Relaxed crystal structures

Y2ZrPd3Al3 (Amm2), relaxed in r2SCAN:
{"group": "Amm2", "cell": {"a": 3.758, "b": 12.608, "c": 7.271}, "sites": [["Y", "4d", 0, 0.2067, 0], ["Zr", "2a", 0, 0, 0.3789], ["Pd", "2a", 0, 0, 0.7881], ["Pd", "4e", 0.5, 0.1596, 0.2971], ["Al", "2b", 0.5, 0, 0.0442], ["Al", "4e", 0.5, 0.1189, 0.6645]]}

Y2Zr2N3 (R-3m), relaxed in PBEsol:
{"group": "R-3m", "cell": {"a": 3.34, "c": 32.481}, "sites": [["Y", "6c", 0, 0, 0.2906], ["Zr", "6c", 0, 0, 0.1253], ["N", "3a", 0, 0, 0], ["N", "6c", 0, 0, 0.4231]]}
